Relaxed structures from a DFT study of Bi at the Σ9 (221)[1-10] symmetric tilt grain boundary in fcc Al

They can include metastable forms and reference structures, such as a clean host or a free molecule. Learned potentials proposed many of the starting structures, and made any amorphous part.

A slab (Al160), relaxed in r2SCAN with the first 24 atoms held:
160
Lattice="5.6493 8.4739 0 -5.6493 8.4739 0 0 0 38.99" pbc="T T F"
Al -2.827 5.669 17.709
Al -0.002 5.669 17.709
Al 2.822 5.669 17.709
Al -0.002 14.143 17.709
Al -1.415 3.232 18.261
Al 1.41 3.232 18.261
Al -1.415 11.706 18.261
Al 1.41 11.706 18.261
Al -0.002 0.945 18.905
Al -2.827 9.419 18.905
Al -0.002 9.419 18.905
Al 2.822 9.419 18.905
Al -1.415 5.182 20.089
Al 1.41 5.182 20.089
Al -1.415 13.656 20.089
Al 1.41 13.656 20.089
Al -2.827 7.469 20.733
Al -0.002 7.469 20.733
Al 2.822 7.469 20.733
Al -0.002 15.943 20.733
Al -4.239 9.906 21.285
Al -1.415 9.906 21.285
Al 1.41 9.906 21.285
Al 4.234 9.906 21.285
Al -1.432 3.166 6.329
Al 1.393 3.166 6.329
Al -1.432 11.64 6.329
Al 1.393 11.64 6.329
Al -0.02 0.864 6.953
Al -2.845 9.338 6.953
Al -0.02 9.338 6.953
Al 2.804 9.338 6.953
Al -4.253 7.047 7.58
Al -1.429 7.047 7.58
Al 1.396 7.047 7.579
Al 4.221 7.047 7.58
Al -2.839 4.736 8.174
Al -0.015 4.736 8.174
Al 2.81 4.736 8.174
Al -0.015 13.21 8.174
Al -1.43 2.357 8.957
Al 1.394 2.357 8.957
Al -1.43 10.831 8.957
Al 1.394 10.831 8.957
Al -2.837 8.476 9.611
Al -0.013 8.476 9.611
Al 2.812 8.476 9.611
Al 5.636 8.476 9.611
Al -1.423 6.116 10.247
Al 1.402 6.116 10.247
Al -1.423 14.589 10.247
Al 1.402 14.589 10.247
Al -0.011 3.774 10.909
Al -2.836 12.248 10.909
Al -0.011 12.248 10.909
Al 2.813 12.248 10.909
Al -4.251 9.884 11.627
Al -1.426 9.884 11.627
Al 1.399 9.884 11.627
Al 4.223 9.884 11.627
Al -2.833 7.516 12.273
Al -0.009 7.516 12.273
Al 2.816 7.516 12.273
Al -0.009 15.99 12.273
Al -1.421 5.166 12.943
Al 1.404 5.166 12.943
Al -1.421 13.64 12.944
Al 1.404 13.64 12.943
Al -0.004 2.833 13.628
Al -2.829 11.307 13.628
Al -0.004 11.307 13.628
Al 2.821 11.307 13.628
Al -4.24 8.923 14.278
Al -1.415 8.923 14.278
Al 1.409 8.923 14.278
Al 4.234 8.923 14.278
Al -2.828 6.584 14.953
Al -0.003 6.584 14.953
Al 2.821 6.584 14.953
Al -0.003 15.058 14.953
Al -1.416 4.249 15.65
Al 1.408 4.249 15.649
Al -1.416 12.723 15.649
Al 1.408 12.723 15.649
Al -0.004 1.865 16.247
Al -2.829 10.339 16.246
Al -0.004 10.339 16.247
Al 2.82 10.339 16.246
Al -4.239 7.97 16.985
Al -1.414 7.97 16.985
Al 1.411 7.97 16.985
Al 4.235 7.97 16.985
Al -0.002 3.733 22.009
Al -2.826 12.207 22.009
Al -0.002 12.207 22.009
Al 2.823 12.207 22.009
Al -1.416 6.102 22.747
Al 1.408 6.102 22.748
Al -1.416 14.576 22.748
Al 1.408 14.576 22.748
Al -0.004 0.013 23.345
Al -2.829 8.486 23.345
Al -0.004 8.486 23.345
Al 2.821 8.486 23.345
Al -1.416 2.347 24.041
Al 1.409 2.348 24.041
Al -1.416 10.821 24.041
Al 1.409 10.821 24.041
Al -2.827 4.687 24.716
Al -0.003 4.687 24.716
Al 2.822 4.687 24.716
Al -0.003 13.161 24.716
Al -4.241 7.071 25.366
Al -1.416 7.071 25.366
Al 1.408 7.071 25.367
Al 4.233 7.071 25.366
Al -0.008 0.929 26.051
Al -2.833 9.403 26.051
Al -0.008 9.403 26.051
Al 2.817 9.403 26.051
Al -1.421 3.28 26.722
Al 1.404 3.28 26.722
Al -1.421 11.754 26.722
Al 1.404 11.754 26.721
Al -2.838 5.648 27.367
Al -0.013 5.648 27.367
Al 2.811 5.648 27.367
Al -0.013 14.121 27.367
Al -4.248 8.013 28.086
Al -1.423 8.012 28.085
Al 1.401 8.012 28.085
Al 4.226 8.012 28.085
Al -0.01 1.879 28.747
Al -2.835 10.353 28.748
Al -0.01 10.354 28.747
Al 2.815 10.354 28.747
Al -1.424 4.24 29.383
Al 1.4 4.24 29.384
Al -1.425 12.714 29.383
Al 1.4 12.714 29.383
Al -2.841 6.596 30.038
Al -0.017 6.595 30.038
Al 2.807 6.595 30.038
Al -0.018 15.07 30.038
Al -4.251 8.974 30.822
Al -1.426 8.974 30.82
Al 1.398 8.974 30.819
Al 4.223 8.974 30.82
Al -0.016 2.811 31.415
Al -2.84 11.285 31.415
Al -0.015 11.286 31.415
Al 2.809 11.286 31.415
Al -1.432 5.102 32.041
Al 1.393 5.102 32.041
Al -1.432 13.576 32.041
Al 1.393 13.577 32.042
Al -2.842 7.404 32.666
Al -0.018 7.404 32.665
Al 2.805 7.404 32.665
Al -0.02 15.877 32.666
